Relaxed structures from a DFT study of Cu at the coincidence interface of Ru(0001) with two sheets of graphene

They can include metastable forms and reference structures, such as a clean host or a free molecule. Learned potentials proposed many of the starting structures, and made any amorphous part.

A periodic cell (C64CuRu90), relaxed in r2SCAN+rVV10 with the first 45 atoms held:
155
Lattice="9.4387 2.3355 0 -6.7419 7.0064 0 -5.3935 1.557 21.6788" pbc="T T T"
C 0.652 2.34 15.32
C -6.762 7.011 15.32
C -4.403 7.597 15.32
C -5.752 7.985 15.275
C -1.706 1.754 15.358
C -3.054 2.145 15.386
C -0.696 2.728 15.373
C 3.01 2.925 15.358
C 1.661 3.314 15.373
C -3.391 3.509 15.397
C 5.372 3.507 15.397
C -4.739 3.899 15.386
C 4.023 3.898 15.386
C -5.076 5.262 15.358
C 3.686 5.261 15.397
C -6.424 5.65 15.373
C -4.065 6.236 15.373
C -8.11 7.398 15.373
C -3.393 8.57 15.373
C -1.033 4.089 15.487
C -2.381 4.481 15.474
C 1.326 4.673 15.488
C 2.339 5.649 15.474
C -2.72 5.847 15.488
C 2.005 7.013 15.487
C -2.046 8.182 15.487
C 0.319 8.764 15.488
C -1.033 9.153 15.474
C -0.021 5.062 15.56
C -0.358 6.428 15.624
C -1.71 6.819 15.56
C 0.657 7.403 15.56
Ru -3.054 1.765 18.671
Ru -7.096 4.091 18.667
Ru -4.411 4.089 18.671
Ru -1.71 4.089 18.667
Ru 1.001 4.087 18.668
Ru 3.694 4.088 18.671
Ru -8.449 6.44 18.668
Ru -5.756 6.429 18.675
Ru -3.065 6.421 18.668
Ru -0.358 6.428 18.653
Ru -7.097 8.766 18.675
Ru -4.402 8.759 18.675
Ru -1.707 8.768 18.667
Ru -0.362 0.204 1.178
Ru -1.71 2.541 1.158
Ru 0.986 2.54 1.161
Ru 3.686 2.542 1.165
Ru 6.381 2.541 1.157
Ru -3.058 4.876 1.165
Ru -0.362 4.876 1.166
Ru 2.336 4.876 1.162
Ru 5.032 4.877 1.156
Ru -4.406 7.211 1.158
Ru -1.708 7.213 1.165
Ru 0.989 7.212 1.16
Ru 3.685 7.211 1.16
Ru 0.986 0.987 3.296
Ru -3.061 3.322 3.294
Ru -0.365 3.32 3.304
Ru 2.336 3.323 3.289
Ru 5.031 3.323 3.294
Ru 7.725 3.32 3.292
Ru -4.406 5.656 3.302
Ru -1.711 5.657 3.294
Ru 0.986 5.653 3.295
Ru 3.685 5.654 3.296
Ru -3.056 7.994 3.295
Ru -0.363 7.993 3.305
Ru 2.336 7.99 3.293
Ru -1.716 2.547 5.421
Ru 0.984 2.55 5.416
Ru 3.684 2.548 5.437
Ru 6.372 2.545 5.423
Ru -3.063 4.878 5.437
Ru -0.367 4.876 5.43
Ru 2.334 4.875 5.43
Ru 5.032 4.883 5.436
Ru -7.11 7.217 5.426
Ru -4.406 7.213 5.415
Ru -1.713 7.216 5.431
Ru 0.98 7.212 5.416
Ru 3.688 7.209 5.422
Ru -1.702 0.977 7.519
Ru 2.329 3.316 7.55
Ru -5.773 7.988 7.505
Ru -3.054 7.999 7.544
Ru 2.334 8 7.51
Ru -3.053 3.334 7.566
Ru -0.366 3.315 7.569
Ru 5.029 3.328 7.561
Ru 0.982 5.649 7.566
Ru -4.415 5.659 7.559
Ru -1.714 5.666 7.565
Ru 3.667 5.658 7.567
Ru -0.363 8.001 7.574
Ru 0.941 2.507 9.614
Ru 3.701 2.547 9.646
Ru -1.702 2.554 9.624
Ru 2.306 4.849 9.604
Ru -5.764 4.878 9.616
Ru -3.078 4.88 9.635
Ru -0.358 4.906 9.579
Ru 5.019 4.892 9.586
Cu -7.102 7.188 9.572
Ru -4.421 7.233 9.57
Ru -1.714 7.243 9.61
Ru 0.997 7.202 9.569
Ru -0.324 9.565 9.626
C -4.353 2.347 11.82
C 3.073 2.745 11.841
C -3.323 3.317 11.843
C 5.447 3.299 11.834
C -4.347 7.386 11.82
C -4.688 8.768 11.838
C -2.318 9.329 11.838
C -1.956 2.93 11.913
C -3.663 4.682 11.896
C -1.633 1.555 11.994
C 0.712 2.162 11.972
C -5.042 5.067 11.996
C -5.374 6.426 12.037
C -2.979 6.997 11.984
C -9.393 7.569 11.981
C -1.963 7.955 12.027
C 2.725 4.117 12.075
C 3.734 5.077 12.062
C -2.639 5.639 12.083
C -7.037 8.176 12.113
C 0.385 3.523 12.228
C -0.956 3.905 12.217
C -6.044 4.1 12.2
C -6.708 6.822 12.226
C 1.39 4.494 12.338
C -1.301 5.256 12.333
C 0.374 8.558 12.301
C -7.718 5.851 12.395
C 2.058 6.822 12.438
C -0.636 7.586 12.354
C 1.052 5.846 12.527
C -0.302 6.231 12.514
Ru -4.407 2.537 20.714
Ru -1.707 2.541 20.711
Ru -5.755 4.871 20.715
Ru -3.056 4.871 20.71
Ru -0.36 4.875 20.706
Ru 2.34 4.872 20.707
Ru -9.799 7.208 20.712
Ru -7.104 7.209 20.71
Ru -4.404 7.205 20.712
Ru -1.706 7.206 20.707
Ru 0.987 7.209 20.706
Ru -5.752 9.546 20.713
Ru -3.053 9.545 20.709

A periodic cell (C64CuRu90), relaxed in r2SCAN+rVV10 with the first 45 atoms held:
155
Lattice="9.4387 2.3355 0 -6.7419 7.0064 0 -5.3935 1.557 21.6788" pbc="T T T"
C 0.652 2.34 15.32
C -6.762 7.011 15.32
C -4.403 7.597 15.32
C -5.752 7.985 15.275
C -1.706 1.754 15.358
C -3.054 2.145 15.386
C -0.696 2.728 15.373
C 3.01 2.925 15.358
C 1.661 3.314 15.373
C -3.391 3.509 15.397
C 5.372 3.507 15.397
C -4.739 3.899 15.386
C 4.023 3.898 15.386
C -5.076 5.262 15.358
C 3.686 5.261 15.397
C -6.424 5.65 15.373
C -4.065 6.236 15.373
C -8.11 7.398 15.373
C -3.393 8.57 15.373
C -1.033 4.089 15.487
C -2.381 4.481 15.474
C 1.326 4.673 15.488
C 2.339 5.649 15.474
C -2.72 5.847 15.488
C 2.005 7.013 15.487
C -2.046 8.182 15.487
C 0.319 8.764 15.488
C -1.033 9.153 15.474
C -0.021 5.062 15.56
C -0.358 6.428 15.624
C -1.71 6.819 15.56
C 0.657 7.403 15.56
Ru -3.054 1.765 18.671
Ru -7.096 4.091 18.667
Ru -4.411 4.089 18.671
Ru -1.71 4.089 18.667
Ru 1.001 4.087 18.668
Ru 3.694 4.088 18.671
Ru -8.449 6.44 18.668
Ru -5.756 6.429 18.675
Ru -3.065 6.421 18.668
Ru -0.358 6.428 18.653
Ru -7.097 8.766 18.675
Ru -4.402 8.759 18.675
Ru -1.707 8.768 18.667
Ru -0.358 0.198 1.166
Ru -1.71 2.535 1.167
Ru 0.985 2.533 1.173
Ru 3.686 2.537 1.162
Ru 6.381 2.533 1.164
Ru -3.058 4.868 1.161
Ru -0.361 4.869 1.164
Ru 2.338 4.87 1.165
Ru 5.037 4.869 1.168
Ru -4.404 7.206 1.166
Ru -1.706 7.205 1.166
Ru 0.989 7.208 1.173
Ru 3.686 7.204 1.164
Ru 0.991 0.974 3.3
Ru -3.057 3.315 3.299
Ru -0.363 3.313 3.298
Ru 2.337 3.312 3.295
Ru 5.032 3.31 3.296
Ru 7.729 3.31 3.305
Ru -4.403 5.644 3.296
Ru -1.708 5.645 3.301
Ru 0.988 5.647 3.295
Ru 3.688 5.647 3.298
Ru -3.06 7.984 3.291
Ru -0.362 7.98 3.298
Ru 2.342 7.982 3.298
Ru -1.715 2.518 5.408
Ru 0.992 2.534 5.434
Ru 3.683 2.532 5.425
Ru 6.389 2.539 5.398
Ru -3.056 4.866 5.438
Ru -0.362 4.864 5.426
Ru 2.339 4.864 5.424
Ru 5.03 4.871 5.44
Ru -7.118 7.208 5.403
Ru -4.408 7.192 5.434
Ru -1.721 7.204 5.424
Ru 0.995 7.196 5.431
Ru 3.691 7.2 5.431
Cu -1.711 0.985 7.536
Ru -5.767 7.978 7.543
Ru -3.04 3.3 7.572
Ru -0.38 3.3 7.55
Ru 2.36 3.314 7.554
Ru 5.037 3.308 7.563
Ru -4.4 5.639 7.57
Ru 0.974 5.617 7.565
Ru -1.705 5.66 7.565
Ru 3.66 5.664 7.567
Ru -3.068 7.989 7.556
Ru -0.359 7.974 7.552
Ru 2.335 7.983 7.555
Ru 0.97 2.539 9.566
Ru 3.694 2.551 9.622
Ru -5.782 4.846 9.646
Ru 2.333 4.849 9.627
Ru -3.066 4.891 9.617
Ru -0.386 4.865 9.593
Ru 5.036 4.863 9.589
Ru -7.123 7.189 9.616
Ru -4.397 7.223 9.632
Ru -1.694 7.237 9.576
Ru 0.971 7.184 9.564
Ru -0.348 9.513 9.566
Ru -1.72 2.542 9.758
C 0.8 2.434 11.795
C -4.264 2.593 11.848
C -3.245 3.589 11.836
C -4.939 5.332 11.833
C -5.271 6.698 11.821
C -6.655 7.071 11.83
C -6.969 8.446 11.807
C -1.584 1.82 11.9
C 3.175 2.984 11.925
C -1.882 3.207 11.865
C -5.973 4.375 11.909
C 2.803 4.371 11.935
C -3.558 4.958 11.888
C 3.818 5.336 11.878
C -4.236 7.652 11.911
C -4.583 9.026 11.854
C 5.512 3.568 12.138
C 0.463 3.795 12.094
C -0.871 4.19 12.136
C 1.469 4.766 12.19
C -7.652 6.114 12.211
C 2.126 7.097 12.233
C -9.334 7.85 12.169
C -2.234 9.6 12.2
C -2.562 5.917 12.252
C -2.901 7.268 12.255
C -1.221 5.528 12.411
C 1.135 6.119 12.417
C -1.904 8.245 12.416
C 0.45 8.837 12.39
C -0.213 6.5 12.568
C -0.555 7.864 12.561
Ru -4.404 2.535 20.713
Ru -1.708 2.537 20.713
Ru -5.755 4.867 20.71
Ru -3.058 4.868 20.714
Ru -0.358 4.873 20.704
Ru 2.339 4.87 20.715
Ru -9.799 7.206 20.711
Ru -7.104 7.206 20.713
Ru -4.402 7.205 20.715
Ru -1.704 7.203 20.708
Ru 0.987 7.204 20.702
Ru -5.75 9.543 20.71
Ru -3.054 9.54 20.711

A slab (C64Ru91), relaxed in r2SCAN+rVV10 with the first 45 atoms held:
155
Lattice="9.4387 2.3355 0 -6.7419 7.0064 0 0 0 32.23" pbc="T T F"
C 0.99 0.978 9.718
C 2.339 0.591 9.763
C 3.348 1.563 9.815
C 0.652 2.34 9.763
C 9.419 2.34 9.763
C -0.695 2.728 9.815
C 8.071 2.727 9.815
C 3.01 2.925 9.8
C 1.661 3.313 9.815
C 5.372 3.507 9.839
C 4.022 3.898 9.829
C 7.733 4.09 9.8
C 6.384 4.48 9.829
C 3.686 5.261 9.839
C 6.048 5.844 9.839
C -4.065 6.236 9.815
C 4.699 6.234 9.829
C 4.363 7.598 9.8
C 3.014 7.985 9.815
C 4.696 1.175 9.93
C 7.061 1.757 9.931
C 5.709 2.147 9.916
C -1.033 4.089 9.93
C -2.381 4.481 9.916
C 1.326 4.673 9.931
C 2.34 5.649 9.916
C -2.72 5.847 9.931
C 2.005 7.013 9.93
C -0.021 5.062 10.002
C -1.71 6.819 10.002
C 0.657 7.403 10.002
C -0.358 6.428 10.066
Ru -0.355 1.76 13.117
Ru 2.339 1.753 13.117
Ru 5.035 1.762 13.11
Ru -1.71 4.089 13.11
Ru 1.001 4.087 13.111
Ru 3.694 4.088 13.114
Ru 6.384 4.1 13.114
Ru -5.756 6.429 13.117
Ru -3.065 6.421 13.111
Ru -0.358 6.428 13.096
Ru 2.343 6.426 13.11
Ru 5.028 6.424 13.114
Ru 0.99 8.775 13.111
C -0.273 1.323 6.475
C -1.621 1.712 6.487
C 2.086 1.907 6.476
C 0.738 2.296 6.476
C 4.446 2.491 6.497
C 3.098 2.88 6.487
C -1.959 3.075 6.496
C 6.806 3.075 6.497
C -3.307 3.464 6.497
C 5.457 3.464 6.498
C 0.401 3.658 6.496
C -0.947 4.048 6.506
C 2.761 4.242 6.494
C 1.412 4.631 6.504
C -3.644 4.826 6.497
C 5.12 4.826 6.494
C -4.993 5.215 6.487
C 3.772 5.215 6.495
C -1.284 5.41 6.52
C -2.633 5.799 6.508
C 1.075 5.994 6.518
C -0.273 6.383 6.526
C -5.33 6.578 6.476
C 3.435 6.578 6.494
C -6.678 6.967 6.477
C 2.087 6.967 6.505
C -2.97 7.162 6.5
C -4.318 7.551 6.479
C -0.61 7.745 6.521
C -1.959 8.135 6.509
C 1.749 8.329 6.497
C 0.401 8.719 6.507
Ru -1.707 2.537 15.158
Ru 0.992 2.536 15.156
Ru 3.69 2.534 15.158
Ru 6.384 2.536 15.156
Ru 9.079 2.535 15.156
Ru -3.055 4.869 15.156
Ru -0.357 4.872 15.151
Ru 2.341 4.87 15.157
Ru 5.036 4.87 15.163
Ru -4.402 7.204 15.156
Ru -1.705 7.205 15.151
Ru 0.989 7.205 15.151
Ru 3.686 7.204 15.158
Ru -0.358 1.757 17.288
Ru 2.339 1.756 17.288
Ru 5.036 1.754 17.287
Ru -1.706 4.093 17.287
Ru 0.989 4.093 17.287
Ru 3.686 4.091 17.29
Ru 6.384 4.091 17.29
Ru -5.752 6.427 17.288
Ru -3.054 6.427 17.287
Ru -0.358 6.427 17.284
Ru 2.336 6.427 17.287
Ru 5.035 6.428 17.29
Ru 0.989 8.761 17.287
Ru -1.707 2.534 19.422
Ru 0.99 2.534 19.421
Ru 3.687 2.533 19.422
Ru 6.384 2.533 19.422
Ru 9.08 2.534 19.421
Ru -3.055 4.869 19.422
Ru -0.358 4.869 19.422
Ru 2.338 4.869 19.422
Ru 5.035 4.869 19.422
Ru -4.404 7.204 19.421
Ru -1.707 7.204 19.422
Ru 0.989 7.204 19.422
Ru 3.686 7.204 19.422
Ru -0.358 1.756 21.558
Ru 2.338 1.756 21.558
Ru 5.035 1.756 21.559
Ru -1.707 4.092 21.559
Ru 0.99 4.092 21.558
Ru 3.687 4.092 21.559
Ru 6.384 4.092 21.559
Ru -5.752 6.427 21.558
Ru -3.055 6.427 21.558
Ru -0.358 6.427 21.558
Ru 2.338 6.427 21.559
Ru 5.035 6.427 21.559
Ru 0.99 8.763 21.559
Ru -1.706 2.535 23.689
Ru 0.991 2.535 23.689
Ru 3.688 2.535 23.689
Ru 6.385 2.535 23.689
Ru 9.081 2.535 23.689
Ru -3.054 4.87 23.689
Ru -0.357 4.87 23.689
Ru 2.339 4.87 23.689
Ru 5.036 4.87 23.689
Ru -4.402 7.206 23.689
Ru -1.706 7.206 23.689
Ru 0.991 7.206 23.689
Ru 3.688 7.206 23.689
Ru -0.358 1.758 25.733
Ru 2.339 1.758 25.733
Ru 5.036 1.758 25.733
Ru -1.706 4.093 25.733
Ru 0.991 4.093 25.733
Ru 3.687 4.093 25.733
Ru 6.384 4.093 25.733
Ru -5.751 6.428 25.733
Ru -3.055 6.429 25.733
Ru -0.358 6.428 25.733
Ru 2.339 6.429 25.733
Ru 5.036 6.429 25.733
Ru 0.991 8.764 25.733

A slab (C64CuRu90), relaxed in r2SCAN+rVV10 with the first 45 atoms held:
155
Lattice="9.4387 2.3355 0 -6.7419 7.0064 0 0 0 32.23" pbc="T T F"
C 0.99 0.979 9.718
C 2.339 0.591 9.763
C 3.349 1.564 9.815
C 0.652 2.34 9.763
C 9.419 2.34 9.763
C -0.696 2.728 9.815
C 8.071 2.727 9.815
C 3.01 2.925 9.8
C 1.661 3.314 9.815
C 5.372 3.507 9.839
C 4.023 3.898 9.829
C 7.733 4.089 9.8
C 6.385 4.48 9.829
C 3.686 5.261 9.839
C 6.048 5.844 9.839
C -4.065 6.236 9.815
C 4.7 6.234 9.829
C 4.363 7.597 9.8
C 3.015 7.985 9.815
C 4.696 1.176 9.93
C 7.061 1.758 9.931
C 5.709 2.147 9.916
C -1.033 4.089 9.93
C -2.381 4.481 9.916
C 1.326 4.673 9.931
C 2.339 5.649 9.916
C -2.72 5.847 9.931
C 2.005 7.013 9.93
C -0.021 5.062 10.002
C -1.71 6.819 10.002
C 0.657 7.403 10.002
C -0.358 6.428 10.066
Ru -0.355 1.76 13.117
Ru 2.34 1.753 13.117
Ru 5.035 1.762 13.11
Ru -1.71 4.089 13.11
Ru 1.001 4.087 13.111
Ru 3.694 4.088 13.114
Ru 6.385 4.1 13.114
Ru -5.756 6.429 13.117
Ru -3.065 6.421 13.111
Ru -0.358 6.428 13.096
Ru 2.343 6.426 13.11
Ru 5.028 6.424 13.114
Ru 0.99 8.775 13.111
C -0.036 0.07 6.488
C 2.324 0.654 6.488
C 4.683 1.238 6.518
C -0.373 1.433 6.488
C -1.721 1.822 6.499
C 7.043 1.822 6.517
C 1.987 2.017 6.488
C 0.638 2.406 6.49
C 4.346 2.601 6.507
C 2.998 2.99 6.499
C -2.058 3.184 6.509
C 6.706 3.184 6.506
C -3.407 3.573 6.51
C 5.358 3.573 6.508
C 0.301 3.768 6.512
C -1.047 4.157 6.522
C 2.661 4.352 6.509
C 1.313 4.741 6.521
C -3.744 4.936 6.508
C 5.021 4.936 6.506
C -5.092 5.325 6.499
C 3.672 5.325 6.51
C -1.384 5.52 6.534
C -2.733 5.909 6.519
C 0.976 6.104 6.533
C -0.373 6.493 6.54
C -5.429 6.688 6.487
C 3.335 6.688 6.508
C 1.987 7.077 6.519
C -3.07 7.271 6.509
C -0.71 7.855 6.531
C 1.65 8.439 6.508
Ru -1.707 2.538 15.159
Ru 0.993 2.536 15.157
Ru 3.691 2.535 15.159
Ru 6.383 2.537 15.158
Ru 9.081 2.534 15.152
Ru -3.055 4.869 15.158
Ru -0.357 4.872 15.151
Ru 2.341 4.869 15.157
Ru 5.036 4.869 15.164
Ru -4.404 7.202 15.152
Ru -1.704 7.205 15.151
Ru 0.99 7.205 15.152
Ru 3.686 7.206 15.154
Ru -0.357 1.756 17.285
Ru 2.338 1.755 17.285
Ru 5.036 1.753 17.287
Ru -1.706 4.093 17.288
Ru 0.989 4.092 17.288
Ru 3.685 4.091 17.289
Ru 6.385 4.092 17.289
Ru -5.752 6.427 17.3
Ru -3.055 6.426 17.283
Ru -0.358 6.427 17.285
Ru 2.336 6.428 17.284
Ru 5.035 6.429 17.286
Ru 0.99 8.76 17.283
Ru -1.708 2.535 19.42
Ru 0.99 2.534 19.431
Ru 3.688 2.534 19.42
Ru 6.383 2.534 19.42
Ru 9.08 2.532 19.42
Ru -3.055 4.869 19.431
Ru -0.359 4.869 19.422
Ru 2.338 4.867 19.42
Ru 5.035 4.868 19.421
Ru -4.405 7.205 19.42
Ru -1.705 7.205 19.42
Ru 0.989 7.204 19.432
Ru 3.687 7.205 19.421
Ru -0.361 1.755 21.554
Ru 2.34 1.755 21.555
Ru 5.037 1.755 21.561
Ru -1.709 4.09 21.561
Ru 0.992 4.09 21.561
Ru 3.685 4.089 21.561
Ru 6.383 4.094 21.561
Ru -5.752 6.427 21.562
Ru -3.055 6.429 21.553
Ru -0.358 6.43 21.56
Ru 2.34 6.426 21.554
Ru 5.033 6.426 21.556
Ru 0.99 8.764 21.555
Ru -1.709 2.535 23.691
Ru 0.988 2.538 23.688
Ru 3.696 2.524 23.689
Ru 6.389 2.548 23.69
Ru 9.099 2.523 23.662
Ru -3.051 4.871 23.688
Ru -0.358 4.87 23.682
Ru 2.339 4.867 23.691
Ru 5.021 4.868 23.69
Ru -4.422 7.196 23.662
Ru -1.704 7.207 23.691
Ru 0.989 7.202 23.688
Ru 3.689 7.227 23.662
Ru -0.369 1.751 25.727
Ru 2.34 1.756 25.724
Ru 5.085 1.772 25.732
Ru 3.674 4.042 25.732
Ru -1.678 4.067 25.735
Ru 0.997 4.131 25.736
Ru 6.346 4.13 25.732
Ru -3.055 6.441 25.727
Ru -0.394 6.415 25.736
Ru 2.347 6.422 25.726
Ru 5.034 6.43 25.724
Ru 0.991 8.764 25.724
Cu -5.752 6.428 25.834

A slab (C64CuRu90), relaxed in r2SCAN+rVV10 with the first 45 atoms held:
155
Lattice="9.4387 2.3355 0 -6.7419 7.0064 0 0 0 32.23" pbc="T T F"
C 0.99 0.979 9.718
C 2.339 0.591 9.763
C 3.349 1.564 9.815
C 0.652 2.34 9.763
C 9.419 2.34 9.763
C -0.696 2.728 9.815
C 8.071 2.727 9.815
C 3.01 2.925 9.8
C 1.661 3.314 9.815
C 5.372 3.507 9.839
C 4.023 3.898 9.829
C 7.733 4.089 9.8
C 6.385 4.48 9.829
C 3.686 5.261 9.839
C 6.048 5.844 9.839
C -4.065 6.236 9.815
C 4.7 6.234 9.829
C 4.363 7.597 9.8
C 3.015 7.985 9.815
C 4.696 1.176 9.93
C 7.061 1.758 9.931
C 5.709 2.147 9.916
C -1.033 4.089 9.93
C -2.381 4.481 9.916
C 1.326 4.673 9.931
C 2.339 5.649 9.916
C -2.72 5.847 9.931
C 2.005 7.013 9.93
C -0.021 5.062 10.002
C -1.71 6.819 10.002
C 0.657 7.403 10.002
C -0.358 6.428 10.066
Ru -0.355 1.76 13.117
Ru 2.34 1.753 13.117
Ru 5.035 1.762 13.11
Ru -1.71 4.089 13.11
Ru 1.001 4.087 13.111
Ru 3.694 4.088 13.114
Ru 6.385 4.1 13.114
Ru -5.756 6.429 13.117
Ru -3.065 6.421 13.111
Ru -0.358 6.428 13.096
Ru 2.343 6.426 13.11
Ru 5.028 6.424 13.114
Ru 0.99 8.775 13.111
C -0.283 1.346 6.475
C -1.631 1.734 6.487
C 2.077 1.929 6.476
C 0.729 2.318 6.477
C 4.437 2.513 6.497
C 3.088 2.902 6.488
C -1.968 3.097 6.497
C 6.796 3.097 6.497
C -3.316 3.486 6.498
C 5.448 3.486 6.498
C 0.392 3.681 6.497
C -0.957 4.07 6.507
C 2.751 4.265 6.495
C 1.403 4.654 6.506
C -3.654 4.849 6.497
C 5.111 4.849 6.495
C -5.002 5.238 6.488
C 3.763 5.238 6.496
C -1.294 5.433 6.521
C -2.642 5.822 6.509
C 1.066 6.016 6.519
C -0.283 6.405 6.527
C -5.339 6.6 6.476
C 3.425 6.6 6.495
C -6.687 6.989 6.477
C 2.077 6.989 6.505
C -2.979 7.184 6.5
C -4.328 7.573 6.479
C -0.62 7.768 6.521
C -1.968 8.157 6.509
C 1.74 8.352 6.497
C 0.392 8.741 6.507
Ru -0.357 4.873 15.148
Ru 0.988 7.204 15.148
Ru -1.707 2.537 15.159
Ru 0.994 2.536 15.152
Ru 3.689 2.534 15.155
Ru 6.384 2.536 15.157
Ru 9.079 2.535 15.157
Ru -3.057 4.868 15.16
Ru 2.341 4.87 15.162
Ru 5.036 4.871 15.159
Ru -4.401 7.206 15.159
Ru -1.703 7.203 15.154
Ru 3.687 7.203 15.156
Ru -0.357 1.757 17.287
Ru 2.338 1.758 17.297
Ru 5.036 1.753 17.286
Ru -1.706 4.093 17.286
Ru 0.989 4.091 17.286
Ru 3.687 4.091 17.289
Ru 6.383 4.092 17.289
Ru -5.752 6.427 17.287
Ru -3.054 6.427 17.289
Ru -0.356 6.426 17.292
Ru 2.336 6.428 17.286
Ru 5.033 6.426 17.299
Ru 0.989 8.76 17.286
Ru -1.707 2.535 19.42
Ru 0.988 2.533 19.422
Ru 3.69 2.534 19.422
Ru 6.384 2.533 19.42
Ru 9.081 2.534 19.419
Ru -3.056 4.868 19.424
Ru -0.359 4.867 19.422
Ru 2.338 4.869 19.435
Ru 5.037 4.867 19.424
Ru -4.404 7.206 19.423
Ru -1.705 7.204 19.424
Ru 0.99 7.207 19.423
Ru 3.685 7.206 19.422
Ru 0.997 4.096 21.534
Ru 3.68 4.096 21.534
Ru 2.338 6.419 21.533
Ru -0.364 1.759 21.56
Ru 2.338 1.753 21.565
Ru 5.037 1.758 21.554
Ru -1.707 4.089 21.555
Ru 6.384 4.085 21.561
Ru -5.755 6.429 21.554
Ru -3.055 6.427 21.553
Ru -0.36 6.429 21.565
Ru 5.038 6.428 21.565
Ru 0.996 8.766 21.56
Ru -1.724 2.535 23.698
Ru 0.99 2.536 23.69
Ru 3.688 2.539 23.688
Ru 6.394 2.519 23.698
Ru 9.091 2.551 23.698
Ru -3.025 4.875 23.691
Ru -0.354 4.868 23.688
Cu 2.34 4.871 23.651
Ru 5.036 4.869 23.69
Ru -4.412 7.178 23.691
Ru -1.725 7.228 23.691
Ru 0.993 7.206 23.69
Ru 3.684 7.204 23.688
Ru 2.343 1.736 25.709
Ru -0.357 1.796 25.741
Ru 5.021 1.78 25.743
Ru -1.677 4.095 25.743
Ru 0.985 4.088 25.736
Ru 3.694 4.09 25.736
Ru 6.351 4.075 25.741
Ru -5.764 6.403 25.743
Ru -3.054 6.428 25.747
Ru -0.378 6.436 25.71
Ru 2.34 6.436 25.737
Ru 5.051 6.442 25.709
Ru 1.023 8.744 25.741

A slab (C64CuRu91), relaxed in r2SCAN+rVV10 with the first 45 atoms held:
156
Lattice="9.4387 2.3355 0 -6.7419 7.0064 0 0 0 32.23" pbc="T T F"
C 0.99 0.979 9.718
C 2.339 0.591 9.763
C 3.349 1.564 9.815
C 0.652 2.34 9.763
C 9.419 2.34 9.763
C -0.696 2.728 9.815
C 8.071 2.727 9.815
C 3.01 2.925 9.8
C 1.661 3.314 9.815
C 5.372 3.507 9.839
C 4.023 3.898 9.829
C 7.733 4.089 9.8
C 6.385 4.48 9.829
C 3.686 5.261 9.839
C 6.048 5.844 9.839
C -4.065 6.236 9.815
C 4.7 6.234 9.829
C 4.363 7.597 9.8
C 3.015 7.985 9.815
C 4.696 1.176 9.93
C 7.061 1.758 9.931
C 5.709 2.147 9.916
C -1.033 4.089 9.93
C -2.381 4.481 9.916
C 1.326 4.673 9.931
C 2.339 5.649 9.916
C -2.72 5.847 9.931
C 2.005 7.013 9.93
C -0.021 5.062 10.002
C -1.71 6.819 10.002
C 0.657 7.403 10.002
C -0.358 6.428 10.066
Ru -0.355 1.76 13.117
Ru 2.34 1.753 13.117
Ru 5.035 1.762 13.11
Ru -1.71 4.089 13.11
Ru 1.001 4.087 13.111
Ru 3.694 4.088 13.114
Ru 6.385 4.1 13.114
Ru -5.756 6.429 13.117
Ru -3.065 6.421 13.111
Ru -0.358 6.428 13.096
Ru 2.343 6.426 13.11
Ru 5.028 6.424 13.114
Ru 0.99 8.775 13.111
C -0.275 1.375 6.475
C -1.623 1.764 6.487
C 2.085 1.959 6.477
C 0.736 2.348 6.477
C 4.444 2.543 6.497
C 3.096 2.932 6.488
C -1.96 3.127 6.497
C 6.804 3.127 6.496
C -3.309 3.516 6.498
C 5.456 3.516 6.497
C 0.399 3.711 6.498
C -0.949 4.1 6.508
C 2.759 4.295 6.495
C 1.411 4.684 6.506
C -3.646 4.879 6.498
C 5.119 4.879 6.494
C -4.994 5.268 6.487
C 3.77 5.268 6.496
C -1.286 5.462 6.521
C -2.635 5.852 6.509
C 1.073 6.046 6.518
C -0.275 6.435 6.527
C -5.332 6.63 6.476
C 3.433 6.63 6.495
C -6.68 7.019 6.476
C 2.085 7.019 6.505
C -2.972 7.214 6.5
C -4.32 7.603 6.479
C -0.612 7.798 6.52
C -1.96 8.187 6.508
C 1.748 8.382 6.496
C 0.399 8.771 6.506
Ru -1.707 2.537 15.158
Ru 0.993 2.536 15.156
Ru 3.691 2.534 15.158
Ru 6.384 2.536 15.156
Ru 9.079 2.535 15.156
Ru -3.055 4.869 15.157
Ru -0.357 4.872 15.151
Ru 2.341 4.87 15.157
Ru 5.036 4.87 15.163
Ru -4.402 7.204 15.156
Ru -1.704 7.205 15.151
Ru 0.989 7.205 15.151
Ru 3.686 7.204 15.159
Ru -0.358 1.756 17.288
Ru 2.339 1.755 17.289
Ru 5.036 1.754 17.287
Ru -1.706 4.093 17.288
Ru 0.989 4.093 17.286
Ru 3.686 4.091 17.29
Ru 6.384 4.091 17.29
Ru -5.752 6.426 17.289
Ru -3.054 6.427 17.287
Ru -0.359 6.427 17.284
Ru 2.337 6.427 17.288
Ru 5.035 6.428 17.29
Ru 0.99 8.761 17.287
Ru -1.708 2.533 19.421
Ru 0.99 2.533 19.419
Ru 3.688 2.533 19.421
Ru 6.384 2.533 19.425
Ru 9.078 2.533 19.42
Ru -3.055 4.868 19.421
Ru -0.358 4.87 19.42
Ru 2.338 4.868 19.42
Ru 5.036 4.868 19.422
Ru -4.403 7.205 19.42
Ru -1.706 7.205 19.421
Ru 0.989 7.206 19.421
Ru 3.685 7.204 19.421
Ru -0.358 1.757 21.557
Ru 2.337 1.757 21.558
Ru 5.035 1.756 21.567
Ru -1.705 4.093 21.559
Ru 0.99 4.092 21.556
Ru 3.686 4.091 21.557
Ru 6.384 4.092 21.567
Ru -5.752 6.427 21.558
Ru -3.055 6.428 21.558
Ru -0.358 6.427 21.557
Ru 2.339 6.425 21.559
Ru 5.036 6.427 21.559
Ru 0.99 8.763 21.567
Ru -1.701 2.541 23.683
Ru 0.988 2.536 23.696
Ru 3.68 2.536 23.684
Ru 6.385 2.535 23.699
Ru 9.087 2.537 23.683
Ru -3.055 4.871 23.688
Ru -0.355 4.872 23.695
Ru 2.339 4.867 23.695
Ru 5.031 4.874 23.683
Ru -4.403 7.205 23.687
Ru -1.706 7.199 23.683
Ru 0.994 7.198 23.684
Ru 3.688 7.206 23.688
Ru 5.001 1.738 25.74
Ru -0.361 1.758 25.74
Ru 2.344 1.756 25.734
Ru -1.71 4.089 25.733
Ru 0.991 4.093 25.739
Ru 3.687 4.09 25.74
Ru 6.386 4.132 25.74
Ru -5.758 6.432 25.731
Ru -3.048 6.432 25.731
Ru -0.356 6.43 25.74
Ru 2.338 6.434 25.734
Ru 5.036 6.421 25.731
Ru 1.023 8.744 25.741
Cu 6.383 2.537 27.662
